Relaxed point defects in TaRhO4 (I41md)

Each is one defect in a periodic cell, named by the atoms that it adds and removes. Nearby atoms may have rearranged, and its site needn't be the most stable one. Unless it was free, the lattice is the bulk crystal's, which may come from another functional.

One O vacancy (O63Rh16Ta16, charge +1, atomic moments summing to 1 μB), loosely relaxed in r2SCAN:
95
Lattice="6.681 -6.681 6.0312 6.681 6.681 6.0312 -6.681 -6.681 6.0312" pbc="T T T"
O 1.304 0.098 1.383
O 0.001 -1.98 2.924
O 3.344 -1.323 3.046
O 3.337 1.321 3.043
Ta 3.368 -3.334 3.093
Ta 3.339 3.335 3.073
O -1.993 -3.331 4.449
O 1.993 -3.332 4.448
O 4.683 3.338 4.442
O 4.721 -3.382 4.529
Rh 0 -3.333 4.513
O 1.323 0.001 4.546
Ta 3.341 0.005 4.579
O -3.312 -5.33 5.951
O 3.314 -5.331 5.951
Rh -3.33 -3.341 6.016
Rh 3.331 -3.341 6.016
O 3.347 -1.341 5.958
O 3.347 1.347 5.958
Rh 3.348 3.335 6.025
Ta 0.001 -6.703 6.115
O 0 -4.658 6.064
O 0.001 -2.007 6.054
O 6.682 -2.02 6.111
Ta 6.682 0.02 6.069
O 6.681 2.037 6.067
O 6.681 4.604 6.065
O 5.378 -6.583 7.414
Rh -3.359 -6.665 7.511
O -1.373 -6.669 7.453
O 1.375 -6.669 7.452
Rh 3.36 -6.664 7.512
O 4.679 -3.401 7.543
O 1.34 0.017 7.466
Rh 3.338 0.007 7.524
O 5.335 0.007 7.453
O 8.028 0.009 7.453
O -2.022 -3.325 7.58
Ta 0.001 -3.319 7.579
O 2.024 -3.326 7.579
Ta 6.681 -3.295 7.636
O 4.659 3.329 7.602
Ta 6.682 3.276 7.671
O 0.001 -8.598 8.817
Rh 0.001 -6.655 8.988
Rh 6.681 -6.662 9.018
O 0 -4.671 8.962
O 6.681 -4.689 8.967
O 0.001 -1.983 8.965
O 6.682 -1.993 8.97
Rh 6.681 -0.01 9.019
O 6.681 1.961 9.017
Ta 3.314 -10.016 9.123
O 3.338 -8.004 9.077
O 3.346 -5.36 9.075
Ta 3.342 -3.346 9.106
O 3.354 -1.317 9.076
O 10.009 -1.317 9.076
O 3.342 1.325 9.09
O 10.022 1.326 9.091
Rh 0 -3.36 10.511
O 1.998 -3.344 10.474
O 4.685 -3.337 10.487
Rh 6.682 -3.343 10.545
O 8.679 -3.338 10.488
O 1.962 -10.064 10.56
O -1.309 -6.679 10.565
O 1.31 -6.679 10.565
Ta 3.341 -6.677 10.61
O 5.359 -6.681 10.577
O 1.327 0.043 10.6
Ta 3.383 -0.005 10.609
O 5.38 -0.018 10.583
O 7.984 -0.017 10.583
Ta 9.981 -0.006 10.609
Rh 0.001 -10.155 10.753
O 3.334 -8.022 11.99
O 3.337 -5.335 11.988
O 3.32 -1.347 11.988
O 10.043 -1.347 11.988
Ta 0.001 -0.202 12.049
Ta 6.682 -6.648 12.105
O 6.681 -4.646 12.086
Rh 3.334 -3.347 12.056
O 6.682 -2.034 12.088
O 5.342 -6.665 13.497
O 2.002 -10.084 13.574
Rh 3.344 -6.672 13.556
O 2.023 -3.353 13.633
O 4.649 -3.366 13.613
O 8.713 -3.367 13.614
Ta 6.681 -3.328 13.675
Rh 6.682 -6.659 15.064
O 6.681 -4.665 15.113
O 5.356 -6.638 16.632

One Rh vacancy (O64Rh15Ta16, charge -3), loosely relaxed in r2SCAN:
95
Lattice="6.681 -6.681 6.0312 6.681 6.681 6.0312 -6.681 -6.681 6.0312" pbc="T T T"
Ta 0 -0.001 0.192
O 1.414 0 1.348
O 0 -2.08 3.016
O 3.368 -1.319 3.04
O 3.367 1.319 3.04
Ta 3.332 -3.325 3.076
Ta 3.33 3.324 3.077
O 4.689 -3.334 4.45
O 4.689 3.335 4.449
O -1.992 -3.366 4.454
Rh 0 -3.403 4.521
O 1.993 -3.365 4.454
Ta 3.34 0 4.591
O 1.421 -0.002 4.651
O -3.305 -5.333 5.946
O 3.307 -5.333 5.946
Ta -0.001 -0.002 5.897
Rh -3.341 -3.344 6.015
Rh 3.342 -3.344 6.015
O 0 -2.04 6.049
O 3.393 -1.358 5.963
O 3.394 1.358 5.963
Rh 3.343 3.345 6.015
Ta 0.001 -6.679 6.075
O 0.001 -4.678 6.118
O 6.682 -4.639 6.055
O 6.682 -2.005 6.076
Ta 6.681 0.001 6.119
O 6.682 2.007 6.075
O 6.682 4.638 6.056
O 5.268 -6.68 7.379
Rh -3.325 -6.681 7.496
O -1.332 -6.681 7.468
O 1.334 -6.681 7.468
Rh 3.328 -6.681 7.496
O 1.277 0 7.461
Rh 3.299 0 7.515
O 5.306 0 7.473
O 8.057 0 7.472
O 4.645 -3.359 7.573
Ta 6.682 -3.436 7.626
O -2.024 -3.329 7.575
Ta 0.001 -3.303 7.593
O 2.025 -3.328 7.575
O 4.646 3.359 7.574
Ta 6.682 3.437 7.629
O 0.001 -8.683 8.964
Rh 0.001 -6.681 9.029
O 0.001 -4.681 8.964
O 6.682 -4.596 9.047
O 0.001 -1.994 8.989
O 6.682 -1.992 8.957
Rh 0.001 0.002 9.03
Rh 6.682 0 9.014
O 6.682 1.991 8.955
Ta 3.351 -10.005 9.107
O 3.315 -8 9.071
O 3.316 -5.362 9.071
Ta 3.352 -3.357 9.108
O 3.322 -1.327 9.074
O 10.041 -1.327 9.074
O 3.322 1.327 9.074
O 10.041 1.327 9.074
Rh 0.001 -9.998 10.549
O 1.994 -10.015 10.481
Rh 0.001 -3.362 10.548
O 1.994 -3.347 10.48
O 4.689 -3.315 10.486
O 8.674 -3.316 10.487
O -1.297 -6.681 10.595
O 1.299 -6.681 10.594
Ta 3.342 -6.681 10.623
Rh 6.681 -3.278 10.554
O 1.32 0.001 10.586
Ta 3.283 0.001 10.602
O 5.359 0 10.576
O 8.005 0 10.576
Ta 10.081 0 10.603
O 5.261 -6.681 10.681
O 3.29 -8.039 11.995
O 3.289 -5.323 11.995
Rh 3.339 -3.336 12.047
O 3.375 -1.347 11.977
O 9.989 -1.348 11.977
O 6.682 -4.644 12.081
O 6.681 -2.001 12.15
Rh 3.382 -6.681 13.547
O 5.405 -6.682 13.493
O 2.037 -10.04 13.605
O 4.657 -3.353 13.605
Ta 6.682 -3.377 13.619
O 8.707 -3.353 13.605
O 2.037 -3.322 13.606
O 6.682 -4.684 15.02
O 5.362 -6.68 16.618

One Ta vacancy (O64Rh16Ta15, charge -5), loosely relaxed in r2SCAN:
95
Lattice="6.681 -6.681 6.0312 6.681 6.681 6.0312 -6.681 -6.681 6.0312" pbc="T T T"
O 1.284 -0.009 1.491
O 0.002 -1.997 2.991
Rh 0 0.001 2.981
Ta -3.306 -3.386 3.081
Ta 3.31 -3.387 3.081
O 3.312 -1.345 3.083
O 3.313 1.347 3.082
O 4.687 -3.319 4.437
O 4.688 3.323 4.437
Rh 0.002 -3.356 4.504
O -1.986 -3.343 4.471
O 1.99 -3.344 4.471
O 1.367 0.003 4.628
Ta 3.347 0.002 4.564
Ta 0.001 -6.68 6.04
O -3.351 -5.316 6.003
O 3.356 -5.316 6.004
Rh 3.352 -3.332 6.025
O 3.368 -1.334 5.971
O 3.37 1.336 5.972
Rh 3.352 3.335 6.025
O 0.001 -4.648 6.076
O 0.003 -2.02 6.074
O 6.684 -1.998 6.051
Ta 0.002 0.002 6.081
Ta 6.682 0.002 6.099
O 6.682 2.002 6.052
O -1.333 -6.68 7.438
O 1.336 -6.679 7.437
O 5.4 -6.69 7.52
Ta 6.682 -3.512 7.523
O 1.354 0.002 7.472
Rh 3.355 0.001 7.539
O 5.338 0 7.468
O 8.027 0.002 7.469
Ta 6.683 3.52 7.523
Rh -3.445 -6.681 7.573
Rh 3.448 -6.68 7.574
O -2.025 -3.328 7.587
Ta 0.002 -3.339 7.605
O 2.029 -3.329 7.587
O 4.652 -3.343 7.578
O 4.653 3.348 7.578
O 0.003 -8.645 8.922
O 0.002 -4.714 8.922
O 6.685 -2.027 8.938
O 6.682 2.032 8.937
Rh 0.002 -6.679 8.986
O 6.682 -4.684 9.016
O 0.003 -1.991 8.969
Rh 0.005 0 9.04
Rh 6.682 0.002 9.035
O 3.371 -8.026 9.114
O 3.373 -5.334 9.113
Ta 3.374 -3.292 9.113
Ta 9.991 -3.292 9.112
O 3.406 -1.327 9.08
O 9.958 -1.327 9.08
O 3.409 1.329 9.08
O 9.959 1.329 9.08
O 1.41 0.005 10.377
Rh 0.002 -9.979 10.515
O 1.997 -10.003 10.468
Rh 0.002 -3.38 10.516
O 1.997 -3.361 10.468
O 4.695 -3.336 10.501
Rh 6.683 -3.324 10.533
O 8.671 -3.338 10.502
O -1.312 -6.68 10.573
O 1.315 -6.678 10.573
Ta 3.337 -6.679 10.596
O 5.348 0.001 10.589
O 8.016 0.003 10.588
O 5.317 -6.679 10.661
Ta 3.192 0.001 10.685
Ta 10.172 0.001 10.685
O 0 -11.209 12.021
O 3.315 -8.015 12.002
O 3.317 -5.345 12.003
O 0.002 -2.15 12.02
O 3.328 -1.363 12.032
O 10.036 -1.363 12.033
Rh 3.333 -10.014 12.057
O 6.682 -4.659 12.105
Rh 3.333 -3.345 12.056
O 6.684 -2.032 12.105
O 5.331 -6.681 13.505
O 2.032 -10.027 13.609
Rh 3.329 -6.68 13.57
O 8.71 -3.352 13.619
O 2.032 -3.334 13.608
O 4.656 -3.349 13.618
Ta 6.683 -3.338 13.636
O 6.682 -4.689 15
O 5.276 -6.68 16.405

One Ta vacancy (O64Rh16Ta15, charge -4, atomic moments summing to 0.9 μB), loosely relaxed in r2SCAN:
95
Lattice="6.681 -6.681 6.0312 6.681 6.681 6.0312 -6.681 -6.681 6.0312" pbc="T T T"
O 1.303 -0.006 1.508
O 0.002 -1.999 2.981
Ta -3.311 -3.386 3.083
Ta 3.314 -3.386 3.083
O 3.311 -1.336 3.08
O 3.311 1.338 3.079
O 4.687 -3.321 4.439
O 4.687 3.325 4.439
Rh 0.002 -3.354 4.506
O -1.987 -3.342 4.472
O 1.991 -3.343 4.472
O 1.347 0.003 4.601
Ta 3.349 0.002 4.577
Ta 0.002 -6.68 6.042
O -3.355 -5.325 6.004
O 3.359 -5.325 6.004
Rh 3.35 -3.339 6.028
O 6.683 -1.997 6.049
O 3.359 -1.341 5.969
O 3.361 1.343 5.97
O 6.682 2 6.049
Rh 3.35 3.341 6.028
O 0.002 -4.65 6.075
O 0.002 -2.02 6.074
Ta 0.002 0.002 6.091
Ta 6.682 0.002 6.1
O -1.35 -6.68 7.443
O 1.355 -6.679 7.443
O 5.384 -6.687 7.533
Ta 6.682 -3.48 7.525
O 1.358 0.002 7.469
Rh 3.356 0.001 7.533
O 5.34 0 7.467
O 8.026 0.002 7.467
Ta 6.683 3.485 7.525
Rh -3.445 -6.681 7.574
Rh 3.453 -6.68 7.574
O -2.027 -3.332 7.587
Ta 0.002 -3.337 7.607
O 2.03 -3.332 7.587
O 4.653 -3.345 7.579
O 4.653 3.349 7.579
O 0.003 -8.647 8.924
O 0.002 -4.712 8.924
O 6.684 -2.019 8.946
O 6.683 2.022 8.946
Rh 0.002 -6.679 8.989
Rh 6.68 -6.68 8.99
O 6.682 -4.682 9.009
O 0.003 -1.99 8.972
Rh 0 0.002 9.035
Rh 6.683 0.002 9.04
O 3.372 -8.017 9.111
O 3.374 -5.343 9.111
Ta 3.37 -3.294 9.115
Ta 9.995 -3.293 9.115
O 3.41 -1.328 9.075
O 9.954 -1.328 9.075
O 3.412 1.329 9.075
O 9.955 1.33 9.075
O 1.408 0.003 10.371
Rh 0.001 -9.98 10.517
O 1.997 -10.004 10.47
Rh 0.002 -3.38 10.517
O 1.997 -3.358 10.47
O 4.694 -3.336 10.502
Rh 6.683 -3.326 10.536
O 8.672 -3.338 10.503
O -1.315 -6.68 10.57
O 1.318 -6.679 10.57
Ta 3.335 -6.68 10.609
O 5.336 -6.68 10.634
O 5.353 0.001 10.594
O 8.013 0.002 10.594
Ta 3.193 0.002 10.668
Ta 10.172 0.002 10.668
O 0.001 -11.205 12.036
O 3.324 -8.022 12.001
O 3.325 -5.338 12.001
O 0.003 -2.154 12.036
O 3.325 -1.354 12.034
O 10.038 -1.354 12.034
Rh 3.334 -10.02 12.058
O 6.682 -4.659 12.105
Rh 3.334 -3.34 12.058
O 6.684 -2.03 12.105
O 5.326 -6.681 13.5
O 2.032 -10.028 13.611
Rh 3.328 -6.68 13.565
O 2.032 -3.333 13.61
O 4.655 -3.346 13.618
Ta 6.683 -3.341 13.638
O 8.711 -3.348 13.619
O 6.682 -4.689 15.003
O 5.276 -6.68 16.403

One interstitial O atom (O65Rh16Ta16, charge -2), loosely relaxed in r2SCAN:
97
Lattice="6.681 -6.681 6.0312 6.681 6.681 6.0312 -6.681 -6.681 6.0312" pbc="T T T"
O 1.241 0.153 1.381
O -0.05 -1.955 2.948
O 2.562 -1.246 2.853
O 3.297 1.334 3.038
Ta 3.433 -3.084 3.129
O -1.98 -3.313 4.434
Ta 3.431 -0.191 4.402
O 4.701 3.338 4.424
Rh 0.016 -3.325 4.504
O 2.026 -3.321 4.471
O 4.651 -3.819 4.562
O 1.3 0.072 4.567
O -3.295 -5.298 5.916
O 3.328 1.244 5.91
O 3.24 -5.351 5.998
O 6.66 -4.652 6.046
Rh 3.328 -3.353 6.042
O 6.611 -1.985 6.044
O 3.301 -1.3 6.017
Rh 3.342 3.289 5.975
Ta -0.068 -6.67 6.125
O -0.016 -4.646 6.072
O -0.005 -1.999 6.05
Ta 6.635 0.065 6.091
O 6.742 2.073 6.092
O 6.692 4.667 6.07
O 1.328 -6.699 7.444
O -1.425 -6.684 7.476
Rh 3.311 -6.699 7.506
O 5.311 -6.668 7.46
Rh -3.473 -6.636 7.487
Ta 6.699 -3.318 7.544
O 1.309 0.025 7.484
Rh 3.308 0.022 7.517
O 5.302 0.031 7.462
O 8.014 0.015 7.453
O -2.056 -3.311 7.56
Ta -0.042 -3.289 7.585
O 1.972 -3.267 7.602
O 4.665 -3.348 7.592
O 4.658 3.33 7.551
Ta 6.738 3.36 7.639
O 0.118 -8.649 8.948
O 0 -4.654 8.946
Rh -0.002 -6.637 9.028
Rh 6.65 -6.636 9.035
O 6.657 -4.64 8.961
O -0.04 -1.975 8.983
O 6.669 -1.995 8.955
Rh 6.66 0.002 9.019
O 6.66 1.992 8.986
Ta 3.353 -10 9.088
O 3.341 -7.984 9.086
O 3.31 -5.358 9.057
Ta 3.33 -3.332 9.075
Ta 9.999 -3.34 9.132
O 3.325 -1.318 9.095
O 9.976 -1.316 9.079
O 9.985 1.334 9.069
O 3.329 1.354 9.095
O -2.136 -8.324 9.838
O 1.979 -9.971 10.449
Rh -0.05 -10.036 10.527
Rh 0.008 -3.33 10.541
O 2.005 -3.344 10.496
O 4.644 -3.322 10.492
Rh 6.646 -3.321 10.533
O 8.633 -3.338 10.469
Ta 3.32 -6.651 10.619
O 5.333 -6.652 10.594
O 1.308 -6.641 10.582
O -1.255 -6.325 10.602
O 1.301 0.028 10.586
Ta 3.315 0.012 10.592
O 5.348 -0.013 10.581
O 7.936 -0.003 10.595
Ta 9.939 0.077 10.569
O 10 -1.349 11.943
Rh 3.338 -9.994 12.013
O 3.317 -8.008 11.97
O 3.342 -5.31 12.002
O 3.268 -1.322 11.983
Ta 6.718 -6.636 12.074
O 6.642 -4.626 12.095
Rh 3.318 -3.325 12.072
O 6.653 -2.008 12.098
Ta 13.278 -0.005 12.058
O 5.335 -6.675 13.48
O 2.023 -10.005 13.57
Rh 3.329 -6.66 13.559
O 2.022 -3.38 13.637
O 8.719 -3.363 13.571
O 4.665 -3.279 13.62
Ta 6.702 -3.313 13.638
O 6.68 -4.682 14.992
Rh 6.645 -6.662 15.057
O 5.3 -6.695 16.601

One interstitial Rh atom (O64Rh17Ta16, charge +3), loosely relaxed in r2SCAN:
97
Lattice="6.681 -6.681 6.0312 6.681 6.681 6.0312 -6.681 -6.681 6.0312" pbc="T T T"
O 1.381 0.067 1.404
O 0.218 -2.038 2.981
Rh 0.178 0.066 3.013
Ta 3.36 3.347 3.049
Ta 3.333 -3.314 3.146
O 3.299 -1.312 3.053
O -2.018 -3.252 4.367
Rh 0.05 -3.389 4.548
O 2.002 -3.399 4.509
O 4.706 -3.323 4.455
O 4.681 3.386 4.467
Ta 3.39 0.034 4.599
O 1.378 0.08 4.614
O -3.284 -5.311 5.949
Ta 6.676 -6.651 6.047
O 3.405 -5.327 5.956
Rh 3.368 -3.342 6.033
O 3.349 -1.352 5.95
O 3.424 1.367 5.978
O 6.635 1.953 6.046
Ta -0.035 -6.685 6.076
O -0.076 -4.676 6.087
O 6.598 -4.677 6.098
O 6.709 -2.073 6.062
O 0.045 -2.033 6.071
Ta 6.648 -0.118 6.126
Ta 0.018 -0.033 6.109
O 6.697 4.668 6.102
O 1.311 -6.613 7.44
Ta 6.821 3.219 7.446
Rh -3.327 -6.672 7.522
O -1.343 -6.725 7.477
Rh 3.248 -6.645 7.503
O 1.334 0.002 7.465
Rh 3.331 -0.032 7.507
O 5.312 -0.036 7.479
O 8.036 0.018 7.454
O 5.363 -6.913 7.609
O 2.04 -3.37 7.568
O -1.998 -3.28 7.57
Ta 0.019 -3.349 7.608
O 4.677 -3.312 7.595
Ta 6.689 -3.33 7.648
O 4.673 3.432 7.667
O 0.023 -8.711 8.959
Rh 4.948 -8.412 9.049
O 3.004 -7.998 9.034
Rh -0.003 -6.692 9.025
O -0.024 -4.689 8.987
O 6.691 -4.68 8.998
O 0.025 -2.009 9.001
O 6.725 -1.966 8.985
Rh -0.005 -0.015 9.047
Rh 6.686 0.025 9.018
O 6.688 2.043 8.977
O -3.288 -5.362 9.073
O 3.342 -5.369 9.093
Ta 3.339 -3.315 9.111
O 3.301 -1.309 9.091
O 9.995 -1.311 9.072
O 3.284 1.253 9.071
O 10.04 1.339 9.078
Rh -0.017 -10.052 10.539
O 1.995 -10.087 10.549
O 5.349 -6.91 10.468
O 1.99 -3.36 10.485
O 8.711 -3.368 10.494
Rh -0.008 -3.34 10.549
O 4.706 -3.322 10.469
Rh 6.701 -3.34 10.546
O -1.288 -6.74 10.585
O 1.275 -6.641 10.606
Ta 3.215 -6.607 10.648
O 1.314 -0.003 10.637
O 5.355 0.002 10.558
Ta 9.986 0.016 10.588
O 7.984 0.052 10.581
Ta 3.364 -0.039 10.678
Rh 3.364 -9.985 12.05
O 3.31 -8.005 11.976
O 3.381 -5.316 11.996
Rh 3.352 -3.34 12.025
O 3.336 -1.37 12.013
O 9.96 -1.317 11.985
O 6.571 -4.695 12.06
Rh 10.037 -3.302 12.051
O 6.678 -2.029 12.097
O 5.343 -6.708 13.504
O 8.619 -3.439 13.516
O 2.033 -10.059 13.594
Rh 3.348 -6.672 13.561
O 2.062 -3.393 13.579
Ta 6.543 -3.356 13.593
O 4.601 -3.325 13.608
O 6.667 -4.694 14.995
Ta 9.729 -3.544 15.043
O 5.351 -6.711 16.633

One interstitial Rh atom (O64Rh17Ta16, charge +2, atomic moments summing to 1 μB), loosely relaxed in r2SCAN:
97
Lattice="6.681 -6.681 6.0312 6.681 6.681 6.0312 -6.681 -6.681 6.0312" pbc="T T T"
O 1.381 0.061 1.413
O 0.198 -2.029 2.991
Rh 0.154 0.067 3.012
Ta 3.324 -3.333 3.125
O 3.304 -1.323 3.052
Ta 3.351 3.341 3.058
O -2.035 -3.345 4.433
O 4.701 -3.326 4.444
O 2.001 -3.388 4.501
O 4.681 3.372 4.466
Rh 0.044 -3.384 4.56
Ta 3.382 0.014 4.59
O 1.369 0.064 4.6
O 3.4 -5.328 5.949
O 3.348 -1.357 5.949
O -3.302 -5.33 5.961
Rh -3.328 -3.333 6.031
Rh 3.365 -3.345 6.026
O 3.402 1.349 5.966
O 6.663 1.957 6.048
Ta -0.033 -6.695 6.07
Ta 6.674 -6.634 6.064
O -0.068 -4.685 6.091
O 6.632 -4.649 6.079
O 6.707 -2.068 6.055
O 0.037 -2.017 6.082
Ta 6.666 -0.106 6.113
Ta 0.008 -0.004 6.11
O 6.697 4.684 6.106
O 1.31 -6.623 7.442
O 5.365 -6.762 7.523
Rh -3.326 -6.681 7.526
O -1.339 -6.724 7.478
Rh 3.253 -6.648 7.501
O 1.348 0.006 7.468
Rh 3.338 -0.036 7.509
O 5.325 -0.032 7.47
O 8.035 0.008 7.461
Ta 6.765 3.234 7.455
O 2.037 -3.374 7.562
O -2.004 -3.301 7.574
Ta 0.011 -3.345 7.594
O 4.67 -3.319 7.59
Ta 6.681 -3.328 7.644
O 4.662 3.339 7.58
O 0.021 -8.687 8.958
O 2.995 -7.982 9.03
Rh 0.004 -6.678 9.029
O -0.016 -4.675 8.994
O 6.682 -4.679 8.994
O 0.024 -2.014 8.998
O 6.703 -1.96 8.98
Rh 0.004 -0.016 9.042
Rh 6.684 0.029 9.024
O 6.681 2.049 8.987
Rh 4.928 -8.415 9.055
O -3.293 -5.366 9.075
O 3.339 -5.373 9.089
Ta 3.332 -3.329 9.11
O 3.311 -1.321 9.088
O 10.008 -1.314 9.074
O 3.313 1.245 9.069
O 10.035 1.325 9.077
O 1.995 -10.087 10.536
Rh -0.011 -10.043 10.529
O 1.988 -3.355 10.49
O 8.686 -3.361 10.473
O 4.693 -3.33 10.475
Rh 6.688 -3.335 10.538
O 5.376 -6.77 10.551
O -1.29 -6.728 10.587
O 1.293 -6.64 10.608
Ta 3.261 -6.629 10.649
Rh -0.006 -3.334 10.555
O 1.323 0.005 10.611
O 5.352 -0.003 10.564
O 7.991 0.043 10.586
Ta 10.004 0.002 10.6
Ta 3.348 -0.041 10.668
O 3.323 -8.026 11.976
O 3.358 -5.322 12.001
Rh 3.342 -3.345 12.037
Rh 10.023 -3.331 12.037
O 3.336 -1.372 12.012
O 9.968 -1.337 11.985
O 6.608 -4.667 12.073
O 6.68 -2.035 12.095
O 5.341 -6.698 13.508
O 8.637 -3.437 13.542
O 2.017 -10.046 13.617
Rh 3.346 -6.68 13.558
O 2.04 -3.389 13.585
O 4.614 -3.332 13.609
Ta 6.572 -3.349 13.615
O 6.664 -4.701 14.995
Ta 9.797 -3.533 15.062
O 5.362 -6.706 16.626

One interstitial Ta atom (O64Rh16Ta17, charge +5), loosely relaxed in r2SCAN:
97
Lattice="6.681 -6.681 6.0312 6.681 6.681 6.0312 -6.681 -6.681 6.0312" pbc="T T T"
O 0.091 -1.657 2.985
Ta 1.286 -0.001 2.978
Ta 3.353 -3.361 3.088
Ta -3.285 -3.332 3.077
O 3.067 -1.202 3.101
O 3.069 1.203 3.101
O 4.708 -3.286 4.437
O 4.709 3.289 4.437
O -1.964 -3.265 4.483
Rh 0.026 -3.253 4.51
O 2.019 -3.286 4.482
Ta 3.579 0 4.828
O 1.474 0.002 4.878
O -3.219 -5.353 5.906
O 3.257 -5.332 5.882
O 0.011 -4.638 5.992
Rh -3.314 -3.383 6.037
Rh 3.367 -3.38 6.036
Ta -0.019 -6.682 6.065
O 0.056 -2.017 6.112
O 6.726 -2.042 6.105
O 3.477 -1.4 6.065
Ta 6.74 -0.004 6.15
O 3.48 1.4 6.064
O 6.725 2.039 6.103
Ta 0.011 0 6.287
O -5.28 -6.673 7.129
O 5.262 -6.681 7.115
Rh -3.267 -6.681 7.428
O 1.326 -6.679 7.445
Rh 3.283 -6.682 7.389
O 5.36 -0.001 7.448
O -1.315 -6.683 7.488
Ta 6.71 -3.358 7.534
O 8.067 0.001 7.479
Ta 6.709 3.354 7.527
O 4.729 -3.463 7.582
O -2.017 -3.439 7.607
Ta 0.03 -3.376 7.598
O 2.069 -3.446 7.603
O 1.425 0.002 7.576
Rh 3.404 0.001 7.578
O 4.729 3.462 7.581
O 6.705 -2.054 8.946
O 6.703 2.056 8.948
O 0.036 -8.651 8.97
Rh 0.036 -6.68 9.005
Rh 5.416 -6.682 9.038
O 6.771 -5.024 9.02
O 0.032 -4.71 8.971
O 0.028 -2.011 8.962
Rh 0.029 0 9.035
Rh 6.692 0.001 8.992
O 3.648 -7.891 9.069
O 3.647 -5.471 9.07
Ta 3.395 -3.35 9.108
Ta 10.034 -3.32 9.12
O 3.436 -1.372 9.063
O 9.961 -1.36 9.055
O 3.44 1.371 9.065
O 9.965 1.36 9.055
Rh 0.036 -10.004 10.515
O 2.04 -9.966 10.463
Rh 0.038 -3.358 10.516
O 2.041 -3.398 10.464
O 4.716 -3.412 10.514
Rh 6.706 -3.428 10.54
O 8.7 -3.398 10.514
O 1.425 0.002 10.479
Ta 3.43 -0.001 10.541
O 5.416 -0.002 10.527
O 7.946 0.001 10.541
O -1.22 -6.683 10.569
O 1.313 -6.68 10.559
Ta 9.899 0 10.563
Ta 3.239 -6.68 10.824
O 5.266 -6.686 10.971
O 3.455 -1.328 11.937
O 9.936 -1.35 11.913
O 0.024 -11.363 12.026
O 0.029 -1.996 12.028
O 6.695 -2.044 12.023
O 3.247 -8.082 12.08
O 3.252 -5.28 12.08
O 6.732 -4.663 12.142
Rh 3.368 -3.297 12.068
Rh 10.048 -3.301 12.067
O 2.017 -10.162 13.622
Rh 3.332 -6.681 13.593
O 5.312 -6.683 13.604
Ta 6.713 -3.304 13.629
O 2.017 -3.205 13.622
O 4.665 -3.239 13.639
O 8.751 -3.239 13.635
O 6.706 -4.67 14.992
O 5.251 -6.682 16.469
Ta 6.621 -6.68 17.809

One interstitial Ta atom (O64Rh16Ta17, charge +3), loosely relaxed in r2SCAN:
97
Lattice="6.681 -6.681 6.0312 6.681 6.681 6.0312 -6.681 -6.681 6.0312" pbc="T T T"
Ta 1.324 -1.137 2.892
O -0.331 -2.121 2.95
O 3.392 -1.278 3.076
O 3.402 1.284 3.086
Ta 3.356 3.32 3.099
O 1.989 -3.13 4.369
O -2.007 -3.407 4.496
Rh -0.038 -3.395 4.522
O 4.701 -3.376 4.464
O 4.701 3.323 4.471
O 1.5 -0.196 4.582
Ta 3.563 0.085 4.713
O -3.294 -5.355 5.932
O 3.249 -5.307 5.883
Rh -3.353 -3.374 6.029
Rh 3.33 -3.313 6.003
O 3.501 -1.341 5.993
O 3.353 1.394 6.024
O 0.092 -4.692 6.064
O 6.664 -2.118 6.066
O -0.015 -2.019 6.067
Ta 6.75 -0.184 6.132
O 6.681 4.688 6.106
Ta 0.036 0.008 6.159
O 5.215 -6.636 7.113
O -5.177 -6.696 7.387
Rh 3.278 -6.671 7.44
Ta 6.543 3.165 7.373
O -1.234 -6.654 7.468
O 1.321 -6.716 7.468
Rh -3.186 -6.643 7.473
Ta -0.025 -3.356 7.549
O 4.659 -3.418 7.549
O 8.077 -0.065 7.479
O 1.419 -0.034 7.489
O 5.372 0.025 7.455
O 4.616 3.307 7.515
O -2.034 -3.394 7.564
O 2.017 -3.302 7.557
Rh 3.391 0.007 7.551
Ta 6.701 -3.396 7.67
O 8.561 3.75 7.75
O 6.703 2.036 8.948
O 0.007 -8.667 8.973
Rh 0.055 -6.669 9.031
Rh 5.852 -6.62 8.962
O 6.508 -4.756 8.983
O 0.052 -4.66 8.985
Ta 3.329 -3.372 9.047
O -0.005 -2.033 8.979
O 6.646 -1.991 8.965
Rh 0.035 -0.024 9
Rh 6.705 0.008 9.006
O 9.987 1.307 9.029
Ta 3.345 -9.959 9.148
O 3.387 -7.965 9.076
O 3.317 -5.398 9.067
O 3.425 -1.345 9.061
O 3.35 1.362 9.066
O 8.63 -3.364 10.446
Rh 0.024 -10.051 10.515
O 1.991 -10.02 10.477
O 4.612 -3.391 10.537
Rh 6.625 -3.368 10.533
Rh 0.032 -3.338 10.54
O 2.023 -3.293 10.486
O 1.361 -0.032 10.527
Ta 3.388 0.013 10.526
O 5.396 0.043 10.549
O 8.028 -0.021 10.538
O 1.325 -6.751 10.603
O -1.209 -6.681 10.597
Ta 10.023 -0.039 10.609
Ta 3.287 -6.64 10.694
O 5.315 -6.612 10.847
O 9.976 -1.363 11.95
O 3.317 -8.061 11.995
O 3.226 -5.279 12.038
O 0.087 -4.78 12.032
Rh 9.981 -3.324 12.024
O 3.435 -1.289 11.962
O 0.082 -11.341 12.088
O 6.763 -4.664 12.098
Rh 3.299 -3.256 12.078
O 6.688 -2.049 12.065
Ta 6.717 -0.034 12.058
Rh 3.363 -6.71 13.535
O 5.361 -6.678 13.508
O 2.016 -10.075 13.639
O 4.661 -3.303 13.609
Ta 6.747 -3.321 13.629
O 8.725 -3.294 13.613
O 6.704 -4.706 14.965
O 3.386 -8.018 15.095
Ta 3.466 -3.473 15.124
O 5.381 -6.658 16.553
Ta 6.696 -6.627 18.022
